Relaxed crystal structures

MgZnTc2O6 (R3), relaxed in r2SCAN:
{"group": "R3", "cell": {"a": 5.17, "c": 13.764}, "sites": [["Mg", "3a", 0, 0, 0.29], ["Zn", "3a", 0, 0, 0.7718], ["Tc", "3a", 0, 0, -0.0098], ["Tc", "3a", 0, 0, 0.4958], ["O", "9b", 0.0412, 0.3508, 0.0679], ["O", "9b", 0.6563, 0.9653, 0.5705]]}

SrPbTc2O6 (R32), relaxed in r2SCAN:
{"group": "R32", "cell": {"a": 5.636, "c": 13.637}, "sites": [["Sr", "3a", 0, 0, 0], ["Pb", "3b", 0, 0, 0.5], ["Tc", "6c", 0, 0, 0.2502], ["O", "9d", 0.5455, 0, 0], ["O", "9e", 0.4551, 0, 0.5]]}

NaSrRuTcO6 (R3), relaxed in r2SCAN:
{"group": "R3", "cell": {"a": 5.489, "c": 13.341}, "sites": [["Sr", "3a", 0, 0, 0.25], ["Na", "3a", 0, 0, 0.7499], ["Tc", "3a", 0, 0, -0.0001], ["Ru", "3a", 0, 0, 0.5001], ["O", "9b", 0.1082, 0.3342, 0.0836], ["O", "9b", 0.6677, 0.8798, 0.583]]}

NaSrOsTcO6 (R3), relaxed in r2SCAN:
{"group": "R3", "cell": {"a": 5.512, "c": 13.384}, "sites": [["Sr", "3a", 0, 0, 0.25], ["Na", "3a", 0, 0, 0.7497], ["Tc", "3a", 0, 0, 0], ["Os", "3a", 0, 0, 0.5], ["O", "9b", 0.1098, 0.3363, 0.084], ["O", "9b", 0.6696, 0.882, 0.5828]]}

KBiTc2O6 (R3), relaxed in r2SCAN:
{"group": "R3", "cell": {"a": 5.61, "c": 13.844}, "sites": [["K", "3a", 0, 0, 0.255], ["Bi", "3a", 0, 0, 0.7838], ["Tc", "3a", 0, 0, 0.0047], ["Tc", "3a", 0, 0, 0.4976], ["O", "9b", 0.1092, 0.3312, 0.0836], ["O", "9b", 0.6477, 0.859, 0.5733]]}

Fe3AlO6 (R3), relaxed in r2SCAN:
{"group": "R3", "cell": {"a": 4.962, "c": 13.556}, "sites": [["Al", "3a", 0, 0, 0.353], ["Fe", "3a", 0, 0, 0.1436], ["Fe", "3a", 0, 0, 0.6506], ["Fe", "3a", 0, 0, 0.8608], ["O", "9b", 0.3006, 0.0025, 0.2577], ["O", "9b", 0.6954, 0.0175, 0.7526]]}

Fe3AlO6 (R3), relaxed in HSE06:
{"group": "R3", "cell": {"a": 4.971, "c": 13.533}, "sites": [["Al", "3a", 0, 0, 0.353], ["Fe", "3a", 0, 0, 0.1442], ["Fe", "3a", 0, 0, 0.65], ["Fe", "3a", 0, 0, 0.8598], ["O", "9b", 0.3002, 0.0041, 0.2571], ["O", "9b", 0.696, 0.0175, 0.7526]]}

BaCaTc2O6 (R3), relaxed in r2SCAN:
{"group": "R3", "cell": {"a": 5.619, "c": 13.731}, "sites": [["Ba", "3a", 0, 0, 0.252], ["Ca", "3a", 0, 0, 0.7613], ["Tc", "3a", 0, 0, 0.001], ["Tc", "3a", 0, 0, 0.5011], ["O", "9b", 0.1005, 0.3326, 0.0841], ["O", "9b", 0.663, 0.8637, 0.5821]]}

KNdTc2O6 (R32), relaxed in r2SCAN:
{"group": "R32", "cell": {"a": 5.597, "c": 13.476}, "sites": [["K", "3a", 0, 0, 0], ["Nd", "3b", 0, 0, 0.5], ["Tc", "6c", 0, 0, 0.2506], ["O", "9d", 0.5425, 0, 0], ["O", "9e", 0.4265, 0, 0.5]]}

RbNdTc2O6 (R3), relaxed in r2SCAN:
{"group": "R3", "cell": {"a": 5.621, "c": 13.677}, "sites": [["Rb", "3a", 0, 0, 0.252], ["Nd", "3a", 0, 0, 0.7596], ["Tc", "3a", 0, 0, 0.0005], ["Tc", "3a", 0, 0, 0.5016], ["O", "9b", 0.0954, 0.3325, 0.0841], ["O", "9b", 0.6623, 0.8609, 0.5817]]}

NaLaReTcO6 (R3), relaxed in r2SCAN:
{"group": "R3", "cell": {"a": 5.567, "c": 13.4}, "sites": [["Na", "3a", 0, 0, 0.25], ["La", "3a", 0, 0, 0.7505], ["Tc", "3a", 0, 0, -0.0005], ["Re", "3a", 0, 0, 0.5012], ["O", "9b", 0.0983, 0.3344, 0.084], ["O", "9b", 0.6677, 0.9037, 0.5834]]}

CoFe3O6 (R3), relaxed in r2SCAN:
{"group": "R3", "cell": {"a": 4.952, "c": 13.579}, "sites": [["Co", "3a", 0, 0, 0.355], ["Fe", "3a", 0, 0, 0.15], ["Fe", "3a", 0, 0, 0.6613], ["Fe", "3a", 0, 0, 0.8689], ["O", "9b", 0.3024, 0.0021, 0.2656], ["O", "9b", 0.6969, 0.0167, 0.7613]]}

LiLaTc2O6 (R3), relaxed in r2SCAN:
{"group": "R3", "cell": {"a": 5.478, "c": 13.484}, "sites": [["Li", "3a", 0, 0, 0.295], ["La", "3a", 0, 0, 0.7651], ["Tc", "3a", 0, 0, 0.0105], ["Tc", "3a", 0, 0, 0.5144], ["O", "9b", 0.099, 0.3408, 0.0917], ["O", "9b", 0.6671, 0.9287, 0.5953]]}

LaBiFe2O6 (R3), relaxed in r2SCAN:
{"group": "R3", "cell": {"a": 5.578, "c": 13.632}, "sites": [["La", "3a", 0, 0, 0.265], ["Bi", "3a", 0, 0, 0.7832], ["Fe", "3a", 0, 0, 0.0114], ["Fe", "3a", 0, 0, 0.5044], ["O", "9b", 0.099, 0.3389, 0.0816], ["O", "9b", 0.6487, 0.8924, 0.5754]]}

LaBiFe2O6 (R3), relaxed in HSE06:
{"group": "R3", "cell": {"a": 5.572, "c": 13.671}, "sites": [["La", "3a", 0, 0, 0.265], ["Bi", "3a", 0, 0, 0.7835], ["Fe", "3a", 0, 0, 0.0098], ["Fe", "3a", 0, 0, 0.5019], ["O", "9b", 0.0999, 0.3395, 0.0799], ["O", "9b", 0.6479, 0.894, 0.5735]]}

LaBiFe2O6 (Pmn21), relaxed in r2SCAN:
{"group": "Pmn2_1", "cell": {"a": 7.823, "b": 5.562, "c": 5.611}, "sites": [["Bi", "2a", 0, 0.2014, 0], ["La", "2a", 0, 0.78, 0.5104], ["Fe", "4b", 0.2474, 0.2701, 0.5015], ["O", "2a", 0, 0.2252, 0.4285], ["O", "2a", 0, 0.7964, 0.0771], ["O", "4b", 0.2072, 0.0343, 0.7844], ["O", "4b", 0.2157, 0.5382, 0.7146]]}

LaBiFe2O6 (Pmc21), relaxed in r2SCAN:
{"group": "Pmc2_1", "cell": {"a": 7.826, "b": 5.49, "c": 5.616}, "sites": [["Bi", "2a", 0, 0.7397, 0.055], ["La", "2b", 0.5, 0.7582, 0.9646], ["Fe", "4c", 0.2478, 0.754, 0.5068], ["O", "2a", 0, 0.8446, 0.4763], ["O", "2b", 0.5, 0.6743, 0.5223], ["O", "4c", 0.2043, 0.4547, 0.3008], ["O", "4c", 0.2923, 0.0416, 0.7147]]}
